Relaxed structures from a DFT study of Ni(EtCp)2 adsorbed on Ni-terminated δ-Ni2Si(100) (axes b < a < c)

They can include metastable forms and reference structures, such as a clean host or a free molecule. Learned potentials proposed many of the starting structures, and made any amorphous part.

A slab (C14H18Ni73Si36), relaxed in rev-vdW-DF2 with the first 48 atoms held:
141
Lattice="13.1821 0 0 -5.6624 11.904 0 0 0 27.5" pbc="T T F"
Ni -0.02 1.707 6
Ni 10.021 3.691 6
Ni 6.881 5.675 6
Ni 3.74 7.659 6
Ni 0.599 9.643 6
Ni -2.542 11.627 6
Ni 4.464 1.849 6.646
Ni 1.323 3.833 6.646
Ni -1.818 5.817 6.646
Ni 8.223 7.801 6.646
Ni 5.083 9.785 6.646
Ni 1.942 11.769 6.646
Si 8.826 1.8 6.872
Si 5.686 3.784 6.872
Si 2.545 5.768 6.872
Si -0.596 7.752 6.872
Si -3.737 9.736 6.872
Si 6.305 11.72 6.872
Si 2.235 1.8 7.232
Si -0.905 3.784 7.232
Si 9.136 5.768 7.232
Si 5.995 7.752 7.232
Si 2.854 9.736 7.232
Si -0.286 11.72 7.232
Ni 11.055 1.849 7.459
Ni 7.914 3.833 7.459
Ni 4.773 5.817 7.459
Ni 1.632 7.801 7.459
Ni -1.508 9.785 7.459
Ni -4.649 11.769 7.459
Ni 6.571 1.707 8.104
Ni 3.43 3.691 8.104
Ni 0.289 5.675 8.104
Ni -2.851 7.659 8.104
Ni 7.19 9.643 8.104
Ni 4.049 11.627 8.104
Ni 3.47 0.277 8.508
Ni 0.33 2.261 8.508
Ni 10.371 4.245 8.508
Ni 7.23 6.229 8.508
Ni 4.09 8.213 8.508
Ni 0.949 10.197 8.508
Ni 12.169 0.135 9.154
Ni 9.028 2.119 9.154
Ni 5.887 4.103 9.154
Ni 2.747 6.087 9.154
Ni -0.394 8.071 9.154
Ni -3.535 10.055 9.154
Si -1.604 6.131 9.348
Si 8.422 8.114 9.273
Si 5.276 10.112 9.344
Si 7.805 0.189 9.359
Si 4.667 2.173 9.363
Si 1.527 4.154 9.359
Si 1.184 0.147 9.789
Si 11.232 2.127 9.789
Si 8.089 4.109 9.794
Si 4.947 6.095 9.791
Si 1.809 8.079 9.79
Si -1.323 10.064 9.777
Ni 5.558 0.108 9.929
Ni 2.42 2.09 9.929
Ni -0.721 4.069 9.931
Ni 9.326 6.053 9.886
Ni 6.172 8.046 9.884
Ni 3.034 10.028 9.923
Ni 10.032 0.236 10.535
Ni 6.896 2.224 10.541
Ni 3.757 4.211 10.544
Ni 0.616 6.187 10.538
Ni -2.51 8.14 10.561
Ni 7.48 10.155 10.571
Ni 0.011 1.756 11.041
Ni 10.051 3.729 11.046
Ni 3.766 7.709 11.049
Ni 0.647 9.698 11.033
Ni -2.515 11.676 11.036
Ni 6.911 5.724 11.051
Ni 8.206 7.784 11.475
Ni 4.45 1.832 11.594
Ni 1.307 3.809 11.589
Ni -1.843 5.794 11.585
Ni 5.082 9.753 11.576
Ni 1.929 11.75 11.59
Si -3.766 9.682 12.031
Ni 11.039 1.803 12.215
Ni 7.889 3.8 12.223
Ni 4.758 5.792 12.224
Si 9.12 5.751 12.189
Si 6.004 7.741 12.193
Ni 1.599 7.769 12.216
Ni -1.502 9.754 12.18
Ni -4.678 11.746 12.227
Si 8.778 1.722 12.325
Si 2.223 1.782 12.261
Si 5.631 3.706 12.334
Si -0.922 3.761 12.26
Si 2.494 5.689 12.31
Si -0.665 7.655 12.309
Si 2.848 9.712 12.251
Si 6.252 11.615 12.292
Si -0.293 11.712 12.257
Ni 6.545 1.666 12.918
Ni 3.398 3.65 12.915
Ni 0.257 5.625 12.905
Ni -2.931 7.656 12.938
Ni 4.024 11.575 12.897
Ni 7.242 9.582 13.014
H -2.895 11.196 14.572
H 7.945 6.465 14.766
C 7.121 8.578 14.827
H -2.75 7.609 14.923
C -3.731 8.137 14.943
C 8.14 7.519 14.97
H -1.116 9.486 15.001
C 7.806 9.819 15.03
H 6.079 8.408 15.101
C -3.958 9.52 15.3
H 7.333 10.73 15.398
C -2.928 10.59 15.501
H 9.855 5.115 15.649
C -1.524 10.091 15.828
H -0.839 10.937 15.98
H 9.622 3.441 16.187
H -3.288 11.28 16.284
C 9.793 4.468 16.538
H -1.518 9.472 16.739
Ni 8.817 8.045 16.776
H 10.774 4.492 17.036
H 7.697 4.818 16.969
C 8.671 4.916 17.478
C 8.804 6.321 17.99
H -2.166 6.647 18.168
H 6.645 6.955 18.175
H 8.624 4.228 18.342
C -3.177 7.022 18.302
C 7.696 7.212 18.284
C -3.525 8.345 18.696
C 8.221 8.453 18.729
H -2.827 9.136 18.961
H 7.653 9.33 19.027

A slab (C14H18Ni73Si36, net moment 0.6 μB), relaxed in rev-vdW-DF2 with the first 48 atoms held:
141
Lattice="13.1821 0 0 -5.6624 11.904 0 0 0 27.5" pbc="T T F"
Ni -0.02 1.707 6
Ni 10.021 3.691 6
Ni 6.881 5.675 6
Ni 3.74 7.659 6
Ni 0.599 9.643 6
Ni -2.542 11.627 6
Ni 4.464 1.849 6.646
Ni 1.323 3.833 6.646
Ni -1.818 5.817 6.646
Ni 8.223 7.801 6.646
Ni 5.083 9.785 6.646
Ni 1.942 11.769 6.646
Si 8.826 1.8 6.872
Si 5.686 3.784 6.872
Si 2.545 5.768 6.872
Si -0.596 7.752 6.872
Si -3.737 9.736 6.872
Si 6.305 11.72 6.872
Si 2.235 1.8 7.232
Si -0.905 3.784 7.232
Si 9.136 5.768 7.232
Si 5.995 7.752 7.232
Si 2.854 9.736 7.232
Si -0.286 11.72 7.232
Ni 11.055 1.849 7.459
Ni 7.914 3.833 7.459
Ni 4.773 5.817 7.459
Ni 1.632 7.801 7.459
Ni -1.508 9.785 7.459
Ni -4.649 11.769 7.459
Ni 6.571 1.707 8.104
Ni 3.43 3.691 8.104
Ni 0.289 5.675 8.104
Ni -2.851 7.659 8.104
Ni 7.19 9.643 8.104
Ni 4.049 11.627 8.104
Ni 3.47 0.277 8.508
Ni 0.33 2.261 8.508
Ni 10.371 4.245 8.508
Ni 7.23 6.229 8.508
Ni 4.09 8.213 8.508
Ni 0.949 10.197 8.508
Ni 12.169 0.135 9.154
Ni 9.028 2.119 9.154
Ni 5.887 4.103 9.154
Ni 2.747 6.087 9.154
Ni -0.394 8.071 9.154
Ni -3.535 10.055 9.154
Si 8.421 8.112 9.257
Si 7.807 0.188 9.365
Si 4.668 2.172 9.361
Si 1.527 4.155 9.365
Si -1.604 6.13 9.361
Si 5.273 10.114 9.358
Si 1.184 0.156 9.777
Si 11.23 2.127 9.792
Si 8.093 4.108 9.792
Si 4.945 6.096 9.791
Si 1.807 8.08 9.791
Si -1.32 10.063 9.78
Ni 5.559 0.109 9.932
Ni 2.421 2.091 9.934
Ni -0.722 4.072 9.934
Ni 9.327 6.052 9.885
Ni 6.171 8.046 9.879
Ni 3.035 10.025 9.934
Ni 10.035 0.235 10.539
Ni 6.9 2.225 10.541
Ni 3.755 4.209 10.54
Ni 0.613 6.186 10.538
Ni -2.495 8.136 10.567
Ni 7.467 10.17 10.563
Ni 0.01 1.769 11.036
Ni 10.059 3.738 11.048
Ni 6.906 5.714 11.044
Ni 3.764 7.713 11.047
Ni 0.637 9.697 11.038
Ni -2.509 11.676 11.035
Ni 8.207 7.77 11.455
Ni 4.455 1.836 11.592
Ni 1.306 3.812 11.596
Ni -1.859 5.817 11.608
Ni 5.097 9.747 11.604
Ni 1.929 11.745 11.596
Si -3.756 9.704 11.911
Ni 11.043 1.801 12.216
Ni 7.899 3.803 12.221
Ni 4.75 5.788 12.215
Si 9.113 5.771 12.197
Si 6.008 7.726 12.183
Ni 1.592 7.771 12.215
Ni -1.506 9.755 12.216
Ni -4.677 11.761 12.203
Si 8.781 1.719 12.322
Si 2.232 1.787 12.266
Si 5.637 3.707 12.324
Si -0.928 3.771 12.26
Si 2.49 5.693 12.321
Si -0.679 7.659 12.33
Si 2.852 9.71 12.261
Si 6.255 11.608 12.327
Si -0.297 11.71 12.264
Ni 6.548 1.667 12.915
Ni 3.404 3.654 12.914
Ni 0.254 5.631 12.906
Ni 4.025 11.575 12.908
Ni -2.985 7.73 13.003
Ni 7.303 9.555 12.975
H 7.203 5.716 14.406
C -3.358 8.923 14.719
C -4.616 9.714 14.734
H -4.632 10.791 14.895
C 9.464 7.548 15.005
C 7.46 8.791 14.961
H -2.398 9.379 14.958
C 8.024 7.477 15.218
H 6.435 9.069 15.213
H -3.033 6.772 15.347
H 5.222 6.987 15.261
C 7.257 6.211 15.402
C 5.841 6.382 15.944
H 5.348 5.404 16.038
H 7.844 5.522 16.033
H 6.617 11.41 16.151
Ni 8.625 8.745 16.694
H 5.842 6.867 16.933
H 12.075 1.067 16.963
C 12.278 0.001 17.134
H 1.241 0.286 17.28
H 5.776 11.496 17.715
C -5.233 11.721 17.861
H -2.614 10.371 18.045
C -3.515 9.785 18.216
C -4.858 10.296 18.152
H 6.359 9.248 18.441
C 7.445 9.207 18.433
C -3.566 8.397 18.533
H -2.716 7.73 18.645
C 8.236 8.031 18.637
H 0.396 0.368 18.82
H 7.854 7.037 18.857

A slab (C14H18Ni73Si36), relaxed in rev-vdW-DF2 with the first 48 atoms held:
141
Lattice="13.1821 0 0 -5.6624 11.904 0 0 0 27.5" pbc="T T F"
Ni -0.02 1.707 6
Ni 10.021 3.691 6
Ni 6.881 5.675 6
Ni 3.74 7.659 6
Ni 0.599 9.643 6
Ni -2.542 11.627 6
Ni 4.464 1.849 6.646
Ni 1.323 3.833 6.646
Ni -1.818 5.817 6.646
Ni 8.223 7.801 6.646
Ni 5.083 9.785 6.646
Ni 1.942 11.769 6.646
Si 8.826 1.8 6.872
Si 5.686 3.784 6.872
Si 2.545 5.768 6.872
Si -0.596 7.752 6.872
Si -3.737 9.736 6.872
Si 6.305 11.72 6.872
Si 2.235 1.8 7.232
Si -0.905 3.784 7.232
Si 9.136 5.768 7.232
Si 5.995 7.752 7.232
Si 2.854 9.736 7.232
Si -0.286 11.72 7.232
Ni 11.055 1.849 7.459
Ni 7.914 3.833 7.459
Ni 4.773 5.817 7.459
Ni 1.632 7.801 7.459
Ni -1.508 9.785 7.459
Ni -4.649 11.769 7.459
Ni 6.571 1.707 8.104
Ni 3.43 3.691 8.104
Ni 0.289 5.675 8.104
Ni -2.851 7.659 8.104
Ni 7.19 9.643 8.104
Ni 4.049 11.627 8.104
Ni 3.47 0.277 8.508
Ni 0.33 2.261 8.508
Ni 10.371 4.245 8.508
Ni 7.23 6.229 8.508
Ni 4.09 8.213 8.508
Ni 0.949 10.197 8.508
Ni 12.169 0.135 9.154
Ni 9.028 2.119 9.154
Ni 5.887 4.103 9.154
Ni 2.747 6.087 9.154
Ni -0.394 8.071 9.154
Ni -3.535 10.055 9.154
Si 4.673 2.161 9.346
Si 1.521 4.145 9.284
Si 7.81 0.185 9.362
Si -1.627 6.145 9.351
Si 8.426 8.124 9.36
Si 5.287 10.108 9.362
Si 1.191 0.141 9.79
Si 11.229 2.127 9.792
Si 8.091 4.113 9.787
Si 4.957 6.096 9.785
Si 1.803 8.09 9.776
Si -1.333 10.063 9.792
Ni 5.561 0.104 9.928
Ni 2.423 2.083 9.899
Ni -0.728 4.079 9.887
Ni 9.315 6.059 9.931
Ni 6.179 8.045 9.929
Ni 3.039 10.024 9.934
Ni 10.035 0.237 10.538
Ni 6.898 2.218 10.533
Ni -2.53 8.174 10.539
Ni 7.519 10.162 10.543
Ni 3.774 4.175 10.562
Ni 0.572 6.198 10.562
Ni 0.01 1.753 11.043
Ni 10.049 3.742 11.044
Ni 6.911 5.723 11.04
Ni 3.773 7.706 11.034
Ni 0.629 9.706 11.036
Ni -2.506 11.673 11.048
Ni 1.315 3.799 11.493
Ni 4.43 1.839 11.583
Ni -1.826 5.788 11.59
Ni 8.208 7.779 11.59
Ni 5.074 9.768 11.593
Ni 1.927 11.745 11.594
Si 2.512 5.721 11.967
Si 2.227 1.805 12.227
Ni 11.032 1.815 12.21
Si -0.904 3.763 12.194
Ni 7.886 3.8 12.213
Ni 4.766 5.786 12.227
Ni 1.606 7.792 12.193
Ni -1.521 9.739 12.217
Ni -4.662 11.745 12.219
Si 8.774 1.72 12.321
Si 5.621 3.693 12.261
Si 9.125 5.747 12.259
Si -0.649 7.646 12.331
Si 5.984 7.737 12.262
Si -3.784 9.659 12.311
Si 2.851 9.723 12.266
Si 6.259 11.641 12.323
Si -0.309 11.705 12.256
Ni 6.533 1.665 12.894
Ni 0.328 5.592 12.937
Ni -2.883 7.612 12.907
Ni 7.167 9.601 12.913
Ni 4.025 11.587 12.915
Ni 3.362 3.733 13.012
H 0.276 2.087 14.395
C 3.391 4.761 14.838
H 2.475 6.84 14.879
C 2.766 3.48 15
C 1.047 5.094 14.963
H 0.048 5.579 14.973
C 2.33 5.768 15.017
H -1.508 3.733 15.126
H 4.428 4.974 15.099
C 1.33 3.706 15.255
C 0.34 2.594 15.383
H 3.278 2.59 15.368
C -1.061 3.008 15.825
H 11.453 2.135 15.85
H 0.461 8.005 15.899
H 0.751 1.829 16.065
H 0.398 9.615 16.643
H -1.047 3.466 16.825
Ni 1.699 5.085 16.805
C 0.378 8.538 16.859
H -0.607 8.303 17.288
H 2.484 8.438 17.367
C 1.515 8.154 17.81
H 3.785 6.309 18.247
C 1.563 6.699 18.178
C 0.463 5.836 18.442
C 2.775 5.922 18.358
H -0.59 6.099 18.367
C 0.976 4.531 18.703
C 2.414 4.592 18.7
H 1.427 8.746 18.74
H 0.383 3.643 18.909
H 3.092 3.767 18.903

A slab (C14H18Ni73Si36, net moment 0.7 μB), relaxed in rev-vdW-DF2 with the first 48 atoms held:
141
Lattice="13.1821 0 0 -5.6624 11.904 0 0 0 27.5" pbc="T T F"
Ni -0.02 1.707 6
Ni 10.021 3.691 6
Ni 6.881 5.675 6
Ni 3.74 7.659 6
Ni 0.599 9.643 6
Ni -2.542 11.627 6
Ni 4.464 1.849 6.646
Ni 1.323 3.833 6.646
Ni -1.818 5.817 6.646
Ni 8.223 7.801 6.646
Ni 5.083 9.785 6.646
Ni 1.942 11.769 6.646
Si 8.826 1.8 6.872
Si 5.686 3.784 6.872
Si 2.545 5.768 6.872
Si -0.596 7.752 6.872
Si -3.737 9.736 6.872
Si 6.305 11.72 6.872
Si 2.235 1.8 7.232
Si -0.905 3.784 7.232
Si 9.136 5.768 7.232
Si 5.995 7.752 7.232
Si 2.854 9.736 7.232
Si -0.286 11.72 7.232
Ni 11.055 1.849 7.459
Ni 7.914 3.833 7.459
Ni 4.773 5.817 7.459
Ni 1.632 7.801 7.459
Ni -1.508 9.785 7.459
Ni -4.649 11.769 7.459
Ni 6.571 1.707 8.104
Ni 3.43 3.691 8.104
Ni 0.289 5.675 8.104
Ni -2.851 7.659 8.104
Ni 7.19 9.643 8.104
Ni 4.049 11.627 8.104
Ni 3.47 0.277 8.508
Ni 0.33 2.261 8.508
Ni 10.371 4.245 8.508
Ni 7.23 6.229 8.508
Ni 4.09 8.213 8.508
Ni 0.949 10.197 8.508
Ni 12.169 0.135 9.154
Ni 9.028 2.119 9.154
Ni 5.887 4.103 9.154
Ni 2.747 6.087 9.154
Ni -0.394 8.071 9.154
Ni -3.535 10.055 9.154
Si 8.421 8.113 9.257
Si 7.807 0.187 9.365
Si 4.668 2.172 9.361
Si 1.527 4.155 9.364
Si -1.604 6.13 9.36
Si 5.273 10.114 9.36
Si 1.184 0.156 9.779
Si 11.231 2.127 9.791
Si 8.093 4.108 9.791
Si 4.945 6.097 9.791
Si 1.808 8.08 9.791
Si -1.319 10.064 9.779
Ni 5.559 0.109 9.932
Ni 2.422 2.091 9.933
Ni -0.721 4.072 9.934
Ni 9.327 6.053 9.882
Ni 6.171 8.047 9.882
Ni 3.036 10.026 9.934
Ni 10.035 0.235 10.539
Ni 6.9 2.223 10.54
Ni 3.756 4.211 10.541
Ni 0.613 6.187 10.539
Ni -2.494 8.136 10.567
Ni 7.468 10.171 10.565
Ni 0.011 1.767 11.037
Ni 10.061 3.738 11.047
Ni 6.906 5.715 11.044
Ni 3.766 7.714 11.047
Ni 0.64 9.697 11.037
Ni -2.509 11.677 11.034
Ni 8.207 7.771 11.455
Ni 4.456 1.837 11.592
Ni 1.307 3.812 11.595
Ni -1.859 5.816 11.607
Ni 5.1 9.749 11.607
Ni 1.93 11.745 11.596
Si -3.755 9.705 11.908
Ni 11.044 1.802 12.217
Ni 7.899 3.801 12.216
Ni 4.752 5.79 12.22
Si 9.11 5.77 12.191
Si 6.008 7.73 12.189
Ni 1.595 7.771 12.215
Ni -1.505 9.757 12.21
Ni -4.676 11.76 12.208
Si 8.782 1.718 12.323
Si 2.232 1.786 12.265
Si 5.638 3.707 12.324
Si -0.927 3.771 12.261
Si 2.492 5.692 12.319
Si -0.676 7.66 12.325
Si 2.853 9.711 12.261
Si 6.257 11.608 12.329
Si -0.296 11.711 12.264
Ni 6.549 1.668 12.915
Ni 3.405 3.653 12.915
Ni 0.255 5.632 12.906
Ni 4.026 11.576 12.908
Ni -2.98 7.73 12.997
Ni 7.312 9.555 12.987
H 6.869 5.938 14.378
C -3.36 8.94 14.723
C -4.622 9.725 14.713
H -2.396 9.4 14.938
H -4.636 10.794 14.922
C 9.474 7.555 14.995
C 7.47 8.796 14.974
C 8.038 7.476 15.211
H -3.011 6.776 15.303
H 6.452 9.063 15.264
H 8.85 4.758 15.352
C 7.24 6.229 15.385
C 8.001 5.052 15.989
H 6.333 6.459 15.97
H 7.343 4.176 16.071
H 6.626 11.324 16.307
Ni 8.732 8.673 16.695
H 8.386 5.293 16.992
H 11.191 0.272 17.408
C 6.484 11.636 17.352
H 12.945 0.446 17.601
H 5.657 9.753 18.043
H -3.813 11.184 17.982
C -4.087 10.152 18.193
H -2.084 9.137 18.289
C 7.761 9.654 18.347
C 6.482 10.437 18.304
C -3.167 9.069 18.359
C 9.261 7.885 18.594
C 7.873 8.243 18.57
H 9.663 6.887 18.75
H 7.035 7.562 18.711
H 6.26 10.793 19.327
